Relaxed structures: Cmcm FeAl6(001) on Pna21 ZnSiN2(100)

4 cells of FeAl6(001) on 3 of ZnSiN2(100), with [010] along [010]; the film is strained by +2.2% and −2.3% in the plane and +0.6% along its normal. The learned potential PET-MAD placed the film on the substrate, for up to three pairs of terminations. DFT then relaxed up to 6 Å on each side of the interface, with the rest of the substrate held and the rest of the film rigid, and the same atoms of each slab alone.

The strained slab of Cmcm FeAl6(001) alone (72 Al and 12 Fe atoms), relaxed in r2SCAN+rVV10:
84
Lattice="0 6.2443 0 -15.0559 0 0 0 0 25.6" pbc="T T F"
Al -12.373 0.52 6.722
Al -4.846 0.52 6.722
Al -8.609 3.642 6.722
Al -1.082 3.642 6.723
Al -13.757 2.765 7.895
Al -10.988 2.764 7.897
Al -6.229 2.765 7.895
Al -3.46 2.763 7.897
Al -14.752 5.886 7.897
Al -9.993 5.887 7.895
Al -7.224 5.886 7.896
Al -2.465 5.888 7.895
Fe -8.607 1.712 8.135
Fe -1.078 1.712 8.135
Fe -12.37 4.834 8.135
Fe -4.842 4.834 8.135
Al -12.372 0.572 9.338
Al -4.844 0.571 9.338
Al -8.608 3.693 9.338
Al -1.08 3.693 9.338
Al -14.815 1.482 10.178
Al -9.927 1.478 10.174
Al -7.287 1.482 10.178
Al -2.399 1.478 10.174
Al -13.691 4.6 10.174
Al -11.051 4.604 10.178
Al -6.163 4.6 10.174
Al -3.523 4.604 10.178
Al -12.373 2.388 11.049
Al -4.845 2.387 11.049
Al -8.609 5.51 11.049
Al -1.081 5.51 11.049
Al -13.742 0.158 12.363
Al -11.008 0.18 12.367
Al -6.214 0.158 12.363
Al -3.48 0.18 12.367
Fe -8.603 1.236 12.367
Fe -1.075 1.236 12.367
Al -14.772 3.302 12.367
Al -9.979 3.281 12.363
Al -7.245 3.302 12.367
Al -2.451 3.281 12.363
Fe -12.367 4.359 12.367
Fe -4.839 4.359 12.367
Al -12.367 2.363 13.662
Al -4.839 2.363 13.662
Al -8.603 5.485 13.662
Al -1.075 5.485 13.662
Al -14.831 1.495 14.534
Al -9.903 1.5 14.539
Al -7.303 1.495 14.534
Al -2.375 1.5 14.539
Al -13.667 4.622 14.539
Al -11.067 4.617 14.534
Al -6.139 4.622 14.539
Al -3.539 4.617 14.534
Al -12.365 0.629 15.516
Al -4.837 0.629 15.516
Al -8.601 3.751 15.516
Al -1.073 3.751 15.516
Fe -8.598 1.722 16.664
Fe -1.07 1.722 16.664
Al -13.751 2.788 16.7
Al -10.97 2.788 16.736
Al -6.223 2.788 16.7
Al -3.442 2.788 16.736
Fe -12.362 4.844 16.664
Fe -4.834 4.844 16.664
Al -14.734 5.91 16.736
Al -9.987 5.911 16.7
Al -7.206 5.91 16.736
Al -2.459 5.911 16.7
Al -12.363 0.645 18.214
Al -4.835 0.645 18.214
Al -8.599 3.767 18.214
Al -1.071 3.767 18.214
Al -14.805 1.446 18.876
Al -9.882 1.377 18.857
Al -7.277 1.446 18.876
Al -2.354 1.377 18.857
Al -13.646 4.499 18.857
Al -6.118 4.499 18.857
Al -11.041 4.568 18.876
Al -3.513 4.568 18.876
